Relaxed structures: amorphous La49Hf30Y21 oxynitride with 25% N

A learned potential made each cell by melting and quenching, and DFT then relaxed it at 0 K.

A cell of the glass, with its volume free (Hf12La20N15O45Y9), relaxed in r2SCAN+rVV10:
101
Lattice="11.7461 0 0 0 11.7461 0 0 0 11.7461" pbc="T T T"
La 4.884 0.729 0.013
La 10.472 4.831 0.127
La 7.283 10.253 0.177
O 9.889 11.104 0.272
O 11.435 7.392 0.509
O 3.448 4.672 0.902
O 2.515 10.471 0.988
O 6.491 3.487 1.22
La 0.32 10.138 1.201
La 4.255 8.92 1.316
N 9.731 2.092 1.401
O 3.508 1.815 1.486
La 6.874 6.355 1.451
N 0.565 3.705 1.606
N 8.971 5.406 1.731
O 5.429 11.058 1.895
Hf 9.468 0.173 2.213
Y 1.847 5.562 2.329
O 8.489 10.096 2.281
Y 8.205 3.324 2.561
La 4.77 3.519 2.792
O 2.89 7.577 2.834
Hf 11.38 2.532 2.948
La 10.029 7.387 2.891
O 5.943 8.244 2.903
O 11.307 0.358 3.011
O 11.504 9.191 3.153
La 3.445 11.742 3.282
O 6.2 5.436 3.491
O 8.176 0.821 3.554
O 0.262 6.333 3.671
O 3.172 4.884 3.898
O 9.894 3.402 4.008
La 6.932 10.291 4.076
O 3.949 2.008 4.364
Y 1.419 8.219 4.439
La 4.585 6.915 4.466
O 1.779 10.489 4.579
O 0.665 2.938 4.67
O 6.865 2.988 4.689
O 9.381 6.525 4.935
Y 11.251 10.668 5.07
N 4.803 11.08 5.056
Y 8.671 1.919 5.483
Y 2.638 3.343 5.517
La 11.2 4.928 5.533
La 7.455 5.15 5.612
N 8.963 9.684 5.616
Y 5.444 1.323 5.943
O 3.012 7.897 6
O 10.355 0.711 6.062
N 11.645 8.313 6.079
O 5.233 5.53 6.253
Hf 9.659 8.013 6.464
O 1.596 4.897 6.633
Y 2.791 10.994 6.551
O 7.382 0.606 6.697
O 9.174 3.768 6.689
O 2.173 1.437 6.937
O 4.308 2.991 7.087
O 0.534 10.913 7.115
O 8.608 6.508 7.511
La 11.738 1.73 7.63
O 4.469 0.412 7.783
La 9.039 11.033 7.777
Hf 0.447 9.023 7.913
Hf 5.026 4.604 7.978
Hf 3.402 7.683 7.953
N 5.38 8.048 8.072
O 11.186 4.536 8.21
N 10.222 8.933 8.348
N 2.845 9.645 8.437
La 5.621 10.284 8.53
N 6.972 4.633 8.593
Hf 9.164 4.769 8.563
Hf 1.372 5.096 8.611
Hf 3.32 1.836 8.686
N 1.182 7.204 8.773
N 3.532 5.659 8.876
O 10.358 0.745 9.099
O 1.696 3.07 9.159
La 7.004 7.143 9.379
O 7.764 9.812 9.567
O 4.562 3.042 9.864
O 9.456 6.193 10.086
O 9.172 3.446 10.221
N 2.8 0.646 10.316
Hf 2.774 10.36 10.395
La 9.838 8.485 10.534
O 0.755 9.459 10.618
La 6.756 3.439 10.674
O 1.449 5.325 10.834
Hf 1.208 7.416 10.802
Y 9.434 1.311 10.941
Hf 3.78 5.758 10.939
N 4.813 10.24 10.86
O 7.283 0.967 11.012
O 5.771 5.832 11.094
N 3.137 7.623 11.303
La 2.068 2.877 11.7
O 7.729 8.037 11.724

A cell of the glass, with its volume free (Hf12La20N15O45Y9), relaxed in r2SCAN+rVV10:
101
Lattice="11.786 0 0 0 11.786 0 0 0 11.786" pbc="T T T"
Hf 6.497 3.115 0.114
O 3.65 8.112 0.194
N 2.386 10.925 0.167
N 5.306 1.553 0.277
Hf 3.332 1.05 0.46
La 7.311 6.681 0.57
O 11.238 11.276 0.567
O 2.652 5.257 0.902
N 5.423 4.604 1.009
La 9.897 1.379 1.3
N 8.838 8.227 1.347
O 0.135 8.626 1.294
O 6.411 10.915 1.301
N 2.521 2.515 1.642
O 8.762 5.238 1.565
Hf 1.038 10.465 1.57
O 7.605 2.565 1.712
Y 4.449 9.684 1.759
La 1.914 7.198 1.874
O 5.95 7.906 1.967
Hf 3.844 4.149 2.122
O 3.878 0.152 2.441
La 10.251 6.9 2.539
O 2.388 9.319 2.685
La 7.898 9.717 2.797
La 5.972 1.03 2.918
Hf 8.192 4.071 3.112
O 9.814 2.846 3.202
O 9.348 11.603 3.226
O 1.052 11.774 3.207
O 3.886 5.839 3.467
N 0.587 6.009 3.475
Hf 2.569 1.555 3.577
O 4.451 2.719 3.578
O 6.84 5.622 3.808
Hf 5.477 7.148 3.792
N 4.92 9.242 3.945
O 9.54 5.224 4.357
O 10.471 8.786 4.416
Y 11.41 3.792 4.468
Y 11.095 11.005 4.52
O 7.153 2.96 4.588
N 1.865 3.123 4.704
O 6.753 11.37 4.709
O 7.575 8.36 4.795
La 2.767 9.985 4.926
Y 2.262 5.344 4.995
La 8.667 1.221 5.222
O 11.084 1.573 5.28
O 3.103 0.54 5.394
Y 11.755 7.197 5.408
Hf 6.046 9.632 5.613
La 4.904 3.639 5.74
O 5.448 7.28 5.833
La 7.939 5.932 5.902
O 2.023 7.756 5.979
O 0.809 10.724 6.13
O 0.361 5.102 6.204
Y 9.08 8.979 6.337
O 9.785 11.029 6.324
La 1.035 1.298 6.647
O 3.461 5.527 6.838
N 4.424 9.622 6.935
O 5.075 2.078 7.34
O 6.323 4.831 7.269
Hf 4.03 7.545 7.345
N 10.626 7.579 7.265
O 7.386 10.22 7.282
O 8.606 1.916 7.475
O 7.803 7.524 7.638
La 4.107 11.77 7.925
La 0.552 9.319 8.146
La 1.362 5.752 8.34
O 8.711 5.01 8.351
O 11.581 1.524 8.545
La 6.851 2.854 8.498
La 9.214 11.698 8.572
O 2.486 7.925 8.816
Hf 6.924 6.081 8.875
O 2.141 11.027 8.918
Hf 10.004 6.628 9.008
N 5.27 7.312 9.063
Y 6.698 9.217 9.053
La 10.153 3.173 9.366
O 11.024 10.671 9.477
N 11.298 5.097 9.579
O 2.626 4.765 9.918
O 11.214 7.948 9.931
N 5.157 10.803 9.988
O 8.239 7.131 10.17
O 6.475 4.582 10.258
Y 3.279 9.523 10.317
Y 0.578 0.43 10.417
N 8.063 10.521 10.363
O 7.573 1.732 10.512
O 2.328 1.792 10.677
La 4.175 5.944 10.936
Hf 6.565 11.672 11.172
N 11.091 2.242 11.353
La 10.081 9.323 11.36
La 1.224 3.689 11.488

A cell of the glass, with its volume free (Hf13La19N15O44Y8), relaxed in r2SCAN+rVV10:
99
Lattice="11.5014 0 0 0 11.5014 0 0 0 11.5014" pbc="T T T"
O 3.572 8.152 0.131
O 0.442 9.511 0.105
Hf 3.186 5.9 0.199
Hf 7.278 5.935 0.2
N 8.062 7.907 0.185
O 5.222 5.96 0.356
O 8.616 4.444 0.528
La 10.545 7.629 0.672
Hf 11.05 11.351 0.729
O 6.081 10.201 0.781
O 5.33 2.56 1.147
La 8.21 2.094 1.209
O 1.227 2.399 1.205
Hf 3.217 2.82 1.159
Hf 8.106 9.914 1.154
O 1.386 7.07 1.386
Y 2.114 9.138 1.488
N 11.218 4.656 1.921
O 10.375 1.295 2.032
N 2.99 4.785 1.999
La 5.576 8.011 1.965
O 10.021 9.743 1.981
N 7.163 6.147 2.293
O 1.009 10.999 2.283
O 7.698 0.132 2.389
La 5.233 0.439 2.402
Y 9.022 4.964 2.762
Hf 1.307 5.661 2.832
O 3.298 1.588 2.921
Hf 0.088 2.789 2.961
La 5.528 4.642 3.048
N 3.671 10.029 2.99
O 7.402 3.276 3.07
O 7.233 9.203 3.206
Y 10.749 11.009 3.76
Hf 2.314 0.043 3.884
O 10.101 6.617 3.922
O 9.933 3.318 4.008
O 4.974 6.954 4.096
O 0.581 1.25 4.336
O 1.11 4.026 4.321
N 1.924 6.86 4.432
Hf 7.486 10.951 4.359
Y 3.507 8.488 4.678
N 6.022 0.69 4.839
O 9.08 0.565 4.949
La 8.031 7.583 4.906
O 9.92 9.49 5.044
N 1.469 9.918 4.974
La 7.935 2.681 5.289
O 4.944 3.788 5.347
O 7.97 5.126 5.382
La 0.116 8.041 5.49
La 2.917 5.047 5.573
La 10.53 5.007 5.686
O 2.828 0.663 5.889
O 7.581 9.903 6.05
Y 4.756 1.848 6.437
La 0.614 2.15 6.695
O 3.896 9.352 6.722
O 9.963 3.148 6.814
Y 9.472 10.906 6.816
Hf 2.071 10.39 6.892
O 6.895 7.531 7.03
La 6.117 5.315 7.15
O 9.976 6.88 7.075
O 1.112 4.739 7.203
O 0.193 11.414 7.278
Y 5.961 9.694 7.45
O 6.575 3.027 7.62
N 1.193 8.573 7.737
N 3.816 5.587 7.767
O 8.956 1.074 8.158
N 3.46 2.342 8.35
Y 0.082 6.447 8.62
La 3.298 7.655 8.744
O 8.814 9.923 8.663
Hf 2.583 4.275 8.832
La 8.752 3.473 8.869
La 8.304 7.612 8.98
O 2.466 10.906 8.988
N 6.024 11.452 9.044
O 0.943 2.801 9.153
O 5.392 8.575 9.2
La 11.446 9.939 9.351
O 7.262 5.467 9.526
Hf 8.001 0.149 9.595
O 10.346 4.964 9.616
Hf 2.193 1.247 9.743
O 10.512 7.852 9.927
La 5.335 2.515 9.977
N 1.826 5.96 10.025
O 7.64 2.036 10.42
La 4.613 10.292 10.526
O 0.407 0.556 10.583
N 3.271 3.866 10.846
O 3.543 1.022 11.211
La 0.219 4.002 11.184
N 9.102 11.193 11.367

A cell of the glass, with its volume free (Hf12La21N15O45Y8), relaxed in r2SCAN+rVV10:
101
Lattice="11.7449 0 0 0 11.7449 0 0 0 11.7449" pbc="T T T"
La 4.986 8.087 0.094
O 7.062 10.577 0.065
Hf 5.048 4.71 0.154
O 9.116 8.074 0.19
La 1.562 4.314 0.281
Y 9.899 2.718 0.374
Y 2.951 1.195 0.489
O 3.631 3.29 0.72
O 3.729 6.148 0.935
Hf 2.024 9.506 1.063
N 1.437 11.387 1.094
La 7.988 6.013 1.206
O 10.166 0.496 1.262
O 0.281 2.659 1.646
La 8.766 9.995 1.625
Y 5.422 11.15 1.649
O 0.261 5.674 1.662
O 6.836 8.104 1.83
N 6.002 4.253 1.888
O 3.995 9.447 1.912
N 8.928 3.645 2.355
N 4.124 1.082 2.517
O 1.157 8.466 2.515
Y 0.201 0.599 2.751
Hf 4.417 3.112 2.795
O 7.249 11.368 2.771
La 11.114 4.09 3.218
La 2.204 6.462 3.204
O 2.718 4.051 3.365
La 8.814 1.026 3.644
Hf 7.255 4.062 3.647
N 10.118 10.598 3.709
La 5.987 7.949 3.87
N 7.169 5.939 4.418
Y 0.316 9.342 4.361
N 1.359 11.279 4.44
N 5.449 3.285 4.608
N 11.457 1.999 4.732
O 3.997 6.804 4.673
La 3.596 0.044 4.832
O 0.608 5.226 4.904
O 8.277 2.877 5.01
O 7.548 9.068 5.189
O 1.664 7.895 5.328
Hf 9.297 10.05 5.507
La 2.074 3.526 5.6
O 10.381 8.103 5.582
O 5.695 11.714 5.715
Y 5.227 5.264 5.85
Hf 0.437 0.567 6.023
O 8.616 0.124 6.062
La 6.65 1.925 6.446
Hf 3.401 8.017 6.416
O 11.226 10.472 6.43
O 2.269 1.331 6.507
La 8.295 6.997 6.483
La 10.103 3.268 6.551
La 0.093 6.584 6.72
O 3.758 9.944 6.718
N 5.472 7.463 6.799
O 3.502 4.536 7.113
La 6.265 10.04 7.106
O 9.809 5.45 7.171
O 8.944 9.275 7.598
O 6.185 4.624 7.744
O 0.864 4.222 7.824
N 11.323 1.388 7.868
N 8.36 2.643 7.908
N 2.412 7.326 8.046
Hf 10.918 9.63 8.242
Y 9.201 0.728 8.521
O 4.916 1.21 8.607
Y 4.639 3.37 8.807
O 7.667 6.83 8.824
Hf 5.659 6.872 8.755
O 7.311 11.291 8.833
Hf 2.39 5.395 8.863
O 11.301 7.831 8.932
O 1.076 10.103 8.926
Hf 0.91 2.438 9.03
La 3.434 11.122 9.137
La 8.057 4.403 9.379
N 5.608 8.724 9.526
O 4.289 5.573 9.719
O 10.028 10.58 9.724
O 2.614 3.499 9.759
Hf 1.554 8.222 9.779
La 7.945 9.107 9.974
O 1.89 0.873 10.064
N 1.35 6.22 10.425
La 6.559 0.918 10.507
O 5.993 3.376 10.527
O 8.796 1.683 10.573
O 11.668 2.836 10.65
O 2.978 9.133 10.938
La 11.662 11.544 11.043
O 6.402 6.161 11.332
O 4.479 0.017 11.383
O 9.424 4.924 11.357
La 10.989 6.821 11.481
O 0.446 8.982 11.5

A cell of the glass, with its volume free (Hf12La20N15O45Y9), relaxed in r2SCAN+rVV10:
101
Lattice="11.7719 0 0 0 11.7719 0 0 0 11.7719" pbc="T T T"
O 1.279 1.28 0.001
La 4.716 7.222 0.42
O 3.199 11.367 1.077
O 0.922 5.918 1.228
Hf 10.774 5.082 1.271
N 6.77 8.088 1.25
Hf 8.183 6.623 1.415
N 10.066 7.379 1.422
La 9.16 1.961 1.515
O 11.222 3.191 1.466
N 10.285 11.716 1.541
O 8.65 4.601 1.637
O 7.195 0.271 1.735
Hf 2.611 1.561 1.689
N 2.92 3.724 1.682
La 8.693 10.152 1.81
O 2.942 7.735 1.961
O 0.724 9.723 2.241
Hf 2.653 5.673 2.361
La 5.324 3.568 2.502
Y 2.939 9.876 2.555
O 4.733 5.801 2.673
Y 0.271 7.614 2.717
O 4.354 1.42 2.884
N 1.326 1.5 3.25
O 10.839 5.329 3.325
O 7.917 6.675 3.487
O 4.919 9.943 3.747
La 11.683 11.372 3.681
Y 0.475 3.556 3.805
La 5.7 7.678 3.836
La 6.072 0.124 3.967
N 1.751 5.635 4.081
O 9.17 10.411 4.105
O 6.756 3.251 4.36
La 8.858 4.571 4.355
O 2.198 10.763 4.409
O 10.323 2.777 4.716
O 3.917 3.806 4.65
O 11.518 8.164 4.784
La 9.253 8.043 5.041
O 3.666 7.616 5.146
La 2.723 1.312 5.239
Hf 3.256 5.713 5.53
O 5.115 1.392 5.71
O 6.941 7.941 5.846
Hf 5.348 3.435 5.876
O 1.194 3.048 5.985
Y 3.164 9.634 5.976
O 6.917 11.145 6.137
Y 9.14 11.4 6.11
O 11.371 0.164 6.179
N 5.421 5.453 6.357
N 9.091 5.918 6.467
Y 10.933 2.313 6.769
La 0.387 7.23 6.929
O 8.958 9.482 6.977
O 2.886 11.596 7.037
Hf 7.173 6.212 7.129
N 2.309 5.705 7.327
Hf 6.87 9.417 7.271
O 4.857 9.712 7.415
O 9.08 1.328 7.492
O 3.979 3.204 7.509
O 1.612 9.119 7.491
La 5.364 0.496 7.884
Hf 1.901 3.573 7.962
Y 0.778 11.298 8.01
O 11.416 3.912 8.324
O 6.652 7.647 8.485
N 1.434 1.681 8.677
O 7.39 4.86 8.687
La 4.466 5.482 8.784
Y 9.772 5.336 8.91
O 7.059 10.489 9.032
N 11.017 7.123 9.086
La 3.457 9.411 9.366
La 8.758 0.411 9.634
O 11.016 0.184 9.683
O 6.539 1.585 9.663
O 4.212 11.631 9.72
N 2.386 4.202 9.931
O 1.762 10.864 9.997
O 3.488 7.141 10.092
Hf 2.563 0.96 10.209
Y 7.112 3.504 10.4
La 1.228 6.339 10.39
La 7.178 8.649 10.528
La 11.463 2.656 10.586
N 9.06 2.435 10.998
O 10.921 5.116 10.998
O 8.516 6.689 10.995
Hf 10.31 7.807 11.021
O 9.376 9.577 11.109
O 5 9.364 11.156
N 5.341 4.823 11.294
O 0.409 8.381 11.392
Hf 3.609 3.777 11.488
N 4.016 1.864 11.553
La 0.114 10.762 11.75
La 5.352 11.752 11.77

A cell of the glass, with its volume free (Hf12La20N15O45Y9), relaxed in r2SCAN+rVV10:
101
Lattice="11.6565 0 0 0 11.6565 0 0 0 11.6565" pbc="T T T"
O 6.458 0.963 0.047
Hf 1.629 3.518 0.137
O 6.791 6.997 0.143
N 6.448 3.674 0.414
Hf 4.94 7.727 0.404
O 3.515 2.928 0.511
O 0.946 5.352 0.588
O 10.002 4.494 0.702
O 9.626 8.387 0.684
O 0.741 8.638 0.717
O 9.362 1.605 0.936
N 2.195 11.563 1.133
N 5.337 9.422 1.483
La 11.562 0.082 1.649
O 0.693 2.409 1.576
Hf 7.188 2.151 1.719
Y 4.725 4.699 1.663
La 7.673 9.739 1.725
N 3.703 6.945 1.847
La 8.345 5.918 1.871
Hf 10.225 3.11 2.088
La 2.952 9.701 2.269
Hf 10.945 8.34 2.382
O 7.494 0.257 2.685
La 3.113 1.678 2.664
N 8.367 3.511 2.823
O 2.947 4.199 2.859
La 1.458 5.975 2.864
N 5.6 2.369 3.091
O 7.562 7.832 3.116
N 10.304 6.665 3.238
O 6.06 5.294 3.348
N 10.099 9.929 3.309
O 10.495 1.433 3.426
O 1.053 8.52 3.479
O 11.505 3.879 3.589
La 5.36 7.506 3.786
O 3.8 11.347 3.831
Y 5.854 0.31 4.233
Y 9.026 0.103 4.337
O 0.894 0.132 4.438
Hf 7 3.633 4.423
Hf 0.347 2.174 4.591
O 2.338 2.296 4.947
O 7.178 10.267 4.962
Y 0.056 9.816 5.092
O 1.399 5.545 5.247
La 8.62 8.29 5.218
La 3.513 4.44 5.285
La 10.619 5.333 5.313
O 7.469 1.696 5.414
O 3.744 7.062 5.461
N 8.409 4.548 5.663
O 6.443 7.253 5.891
O 5.737 4.128 6.045
La 2.774 0.049 6.115
O 11.188 2.813 6.235
N 11.185 7.825 6.294
O 2.032 9.56 6.268
N 9.678 10.976 6.339
O 5.175 0.244 6.433
Y 1.771 7.349 6.425
Hf 7.236 5.58 6.993
Y 7.248 11.032 7.084
La 8.937 2.576 7.237
La 4.821 8.032 7.41
N 8.577 7.082 7.484
N 3.233 3.713 7.555
La 5.415 2.315 7.667
O 1.271 0.475 7.997
Hf 10.469 7.292 8.082
La 1.001 3.108 8.181
O 11.052 5.187 8.227
Y 10.897 11.146 8.154
O 7.566 4.082 8.395
O 2.884 6.863 8.352
O 6.287 9.579 8.444
O 7.327 1.005 8.528
O 5.659 6.154 8.473
O 10.162 1.405 8.847
Hf 3.755 5.069 8.979
N 10 9.158 9.095
O 5.167 3.637 9.581
La 7.87 8.21 9.707
N 4.217 0.877 9.836
O 2.016 4.649 9.987
O 11.633 7.276 10.031
Y 6.761 5.083 10.343
O 8.836 6.11 10.272
La 2.007 0.226 10.37
O 0.904 2.297 10.437
Y 10.724 5.28 10.494
La 8.753 0.688 10.553
La 5.444 10.682 10.566
O 3.864 8.778 10.673
La 2.126 7.036 10.911
Hf 5.075 2.312 11.047
O 4.371 5.824 10.986
Hf 10.891 9.005 10.951
O 7.776 10.241 11.003
O 11.197 11.007 10.973
